Relaxed structures: Pm-3m PdCu3(110) on Pnma Ca2SiO4(010)

3 cells of PdCu3(110) on 1 of Ca2SiO4(010), with [1-10] along [001]; the film is strained by +1.6% and −2.1% in the plane and +0.0% along its normal. The learned potential PET-MAD placed the film on the substrate, for up to three pairs of terminations. DFT then relaxed up to 6 Å on each side of the interface, with the rest of the substrate held and the rest of the film rigid, and the same atoms of each slab alone.

The strained slab of Pm-3m PdCu3(110) alone (45 Cu and 15 Pd atoms), relaxed in r2SCAN+rVV10:
60
Lattice="5.0723 0 0 0 11.1736 0 0 0 25.6" pbc="T T F"
Pd 4.114 0.452 7.088
Pd 4.115 4.177 7.087
Pd 4.114 7.906 7.088
Cu 1.578 0.453 7.176
Cu 1.579 4.176 7.174
Cu 1.578 7.907 7.175
Cu 0.306 2.316 8.339
Cu 2.852 2.316 8.34
Cu 0.306 6.041 8.336
Cu 2.851 6.041 8.336
Cu 0.305 9.766 8.342
Cu 2.852 9.766 8.342
Cu 4.114 0.455 9.625
Cu 4.114 4.18 9.624
Cu 4.114 7.902 9.624
Pd 1.578 0.455 9.664
Pd 1.578 4.179 9.661
Pd 1.578 7.902 9.662
Cu 0.307 2.317 10.937
Cu 2.846 2.317 10.938
Cu 0.307 6.041 10.937
Cu 2.846 6.041 10.938
Cu 0.307 9.765 10.937
Cu 2.846 9.765 10.938
Cu 1.576 0.454 12.21
Pd 4.112 0.454 12.21
Cu 1.576 4.179 12.21
Pd 4.112 4.179 12.21
Cu 1.576 7.903 12.21
Pd 4.112 7.903 12.21
Cu 0.308 2.317 13.506
Cu 2.844 2.317 13.506
Cu 0.308 6.041 13.506
Cu 2.844 6.041 13.506
Cu 0.308 9.765 13.506
Cu 2.844 9.765 13.506
Pd 1.58 0.454 14.772
Cu 4.115 0.453 14.781
Pd 1.58 4.178 14.772
Cu 4.115 4.178 14.781
Pd 1.58 7.903 14.772
Cu 4.115 7.902 14.781
Cu 0.307 2.317 16.037
Cu 2.848 2.317 16.039
Cu 0.307 6.041 16.037
Cu 2.848 6.041 16.039
Cu 0.307 9.766 16.037
Cu 2.848 9.766 16.039
Cu 1.58 0.454 17.385
Pd 4.115 0.454 17.388
Cu 1.58 4.178 17.385
Pd 4.115 4.179 17.388
Cu 1.58 7.903 17.385
Pd 4.115 7.903 17.388
Cu 0.353 2.316 18.491
Cu 2.805 2.315 18.493
Cu 0.353 6.04 18.491
Cu 2.805 6.04 18.493
Cu 0.353 9.765 18.491
Cu 2.805 9.764 18.493

The interface (24 Ca, 45 Cu, 48 O, 15 Pd and 12 Si atoms), relaxed in r2SCAN+rVV10:
144
Lattice="5.0723 0 0 0 11.1736 0 0 0 46.08" pbc="T T F"
O 3.615 1.5 6.841
Ca 4.864 10.66 6.821
O 4.601 8.242 7.314
O 4.279 5.368 7.967
O 1.182 0.945 8.087
Si 2.817 1.035 8.175
Ca 4.944 3.193 8.201
Si 4.879 6.88 8.261
O 3.411 10.685 8.42
O 1.393 6.76 8.464
Ca 2.585 8.597 8.594
O 3.419 1.922 9.43
Ca 2.632 5.454 9.713
O 4.052 7.295 9.669
Ca 5.036 0.123 9.982
O 0.966 3.671 10.244
O 1.412 9.444 10.32
O 1.086 5.967 11.53
O 1.507 0.483 11.627
Ca 2.578 2.485 11.618
Si 0.379 4.486 11.556
O 3.826 4.514 11.573
Ca 5.062 7.978 11.592
Si 2.149 10.131 11.61
O 3.771 10.173 11.576
O 1.028 3.767 12.897
O 1.508 9.353 12.897
Ca 0 0 13.269
Ca 2.536 5.587 13.269
O 3.564 1.82 13.641
O 4.044 7.407 13.641
O 1.276 1.039 14.955
Si 2.902 1.081 14.955
Ca 0.053 3.136 14.955
O 4.046 5.149 14.955
O 1.26 6.626 14.955
Si 4.707 6.668 14.955
Ca 2.483 8.723 14.955
O 3.563 10.736 14.955
O 3.564 1.82 16.269
O 4.044 7.407 16.269
Ca 0 0 16.641
Ca 2.536 5.587 16.641
O 1.028 3.767 17.014
O 1.508 9.353 17.014
O 1.51 0.437 18.328
Ca 2.59 2.45 18.328
Si 0.366 4.506 18.328
O 3.812 4.548 18.328
O 1.026 6.024 18.328
Ca 5.019 8.037 18.328
Si 2.17 10.092 18.328
O 3.796 10.135 18.328
O 1.028 3.767 19.642
O 1.508 9.353 19.642
Ca 0 0 20.014
Ca 2.536 5.587 20.014
O 3.564 1.82 20.386
O 4.044 7.407 20.386
Ca 0.042 3.084 21.631
O 4.066 5.104 21.629
O 1.299 1.037 21.698
Si 2.925 1.077 21.727
O 1.243 6.625 21.692
Si 4.692 6.636 21.676
Ca 2.529 8.78 21.692
O 3.648 10.772 21.747
O 3.97 7.31 22.986
O 3.514 1.86 23.054
Ca 2.478 5.408 23.227
Ca 0.115 0.185 23.584
O 1.545 9.546 23.64
O 0.973 3.634 23.699
Ca 0.092 8.132 24.748
O 3.975 10.023 24.815
Si 0.27 4.456 24.937
O 0.912 5.963 24.869
O 3.715 4.53 24.951
Si 2.397 9.896 25.024
Ca 2.525 2.4 25.176
O 1.765 0.174 25.525
O 2.111 8.508 25.903
O 0.838 3.685 26.259
Ca 2.649 6.204 26.273
Cu 1.832 0.399 27.64
Cu 4.438 0.453 27.859
Cu 4.428 4.133 27.889
Cu 1.772 8.207 27.885
Cu 1.798 4.115 27.971
Cu 4.43 8.023 28.035
Pd 3.123 2.257 29.009
Cu 0.6 6.125 28.981
Cu 0.59 2.218 29.077
Pd 3.133 6.071 29.058
Cu 0.581 9.912 29.12
Pd 3.136 9.883 29.133
Cu 4.402 4.187 30.337
Cu 1.84 7.953 30.343
Cu 1.849 0.505 30.384
Cu 4.385 0.509 30.435
Cu 1.879 4.192 30.374
Cu 4.362 7.951 30.439
Pd 0.588 6.069 31.634
Pd 0.593 2.368 31.679
Cu 3.128 2.367 31.662
Cu 3.122 6.072 31.678
Pd 0.587 9.803 31.688
Cu 3.117 9.805 31.699
Cu 1.859 0.493 32.95
Cu 4.395 0.493 32.95
Cu 1.859 4.218 32.95
Cu 4.395 4.218 32.95
Cu 1.859 7.943 32.95
Cu 4.395 7.943 32.95
Cu 0.59 2.356 34.246
Pd 3.127 2.356 34.246
Cu 0.59 6.08 34.246
Pd 3.127 6.08 34.246
Cu 0.59 9.805 34.246
Pd 3.127 9.805 34.246
Cu 1.86 0.494 35.513
Cu 4.396 0.493 35.51
Cu 1.86 4.219 35.513
Cu 4.396 4.218 35.51
Cu 1.86 7.943 35.513
Cu 4.396 7.942 35.51
Pd 0.589 2.356 36.784
Cu 3.124 2.353 36.803
Pd 0.589 6.081 36.784
Cu 3.124 6.078 36.803
Pd 0.589 9.805 36.784
Cu 3.124 9.803 36.803
Cu 1.862 0.493 38.105
Cu 4.393 0.494 38.106
Cu 1.862 4.217 38.105
Cu 4.393 4.218 38.106
Cu 1.862 7.942 38.105
Cu 4.393 7.943 38.106
Cu 0.592 2.355 39.277
Pd 3.129 2.356 39.342
Cu 0.592 6.079 39.277
Pd 3.129 6.081 39.342
Cu 0.592 9.804 39.277
Pd 3.129 9.805 39.342

The strained slab of Pm-3m PdCu3(110) alone (45 Cu and 15 Pd atoms), relaxed in r2SCAN+rVV10:
60
Lattice="5.0723 0 0 0 11.1736 0 0 0 25.6" pbc="T T F"
Cu 1.821 0.493 7.085
Cu 4.444 0.493 7.086
Cu 1.82 4.217 7.085
Cu 4.443 4.217 7.085
Cu 1.82 7.943 7.085
Cu 4.443 7.942 7.085
Cu 0.596 2.356 8.197
Pd 3.132 2.355 8.204
Cu 0.595 6.08 8.197
Pd 3.132 6.08 8.203
Cu 0.596 9.804 8.197
Pd 3.132 9.805 8.204
Cu 1.869 0.493 9.545
Cu 4.394 0.493 9.546
Cu 1.87 4.218 9.546
Cu 4.395 4.218 9.545
Cu 1.87 7.942 9.546
Cu 4.394 7.942 9.546
Pd 0.596 2.356 10.818
Cu 3.132 2.355 10.819
Pd 0.596 6.08 10.818
Cu 3.133 6.08 10.819
Pd 0.596 9.805 10.818
Cu 3.132 9.805 10.819
Cu 1.864 0.493 12.097
Cu 4.4 0.493 12.097
Cu 1.864 4.218 12.097
Cu 4.4 4.218 12.097
Cu 1.864 7.942 12.097
Cu 4.4 7.942 12.097
Cu 0.596 2.356 13.393
Pd 3.132 2.356 13.393
Cu 0.596 6.08 13.393
Pd 3.132 6.08 13.393
Cu 0.596 9.805 13.393
Pd 3.132 9.805 13.393
Cu 1.865 0.494 14.66
Cu 4.401 0.493 14.657
Cu 1.865 4.219 14.66
Cu 4.401 4.218 14.657
Cu 1.865 7.943 14.66
Cu 4.401 7.942 14.657
Pd 0.595 2.356 15.931
Pd 0.595 6.081 15.931
Pd 0.595 9.805 15.931
Cu 3.13 2.353 15.95
Cu 3.13 6.078 15.95
Cu 3.13 9.803 15.95
Cu 1.868 0.493 17.252
Cu 4.399 0.494 17.253
Cu 1.868 4.217 17.252
Cu 4.399 4.218 17.253
Cu 1.868 7.942 17.252
Cu 4.399 7.943 17.253
Cu 0.598 2.354 18.424
Cu 0.598 6.079 18.424
Cu 0.598 9.804 18.424
Pd 3.134 2.356 18.489
Pd 3.134 6.081 18.489
Pd 3.134 9.805 18.489
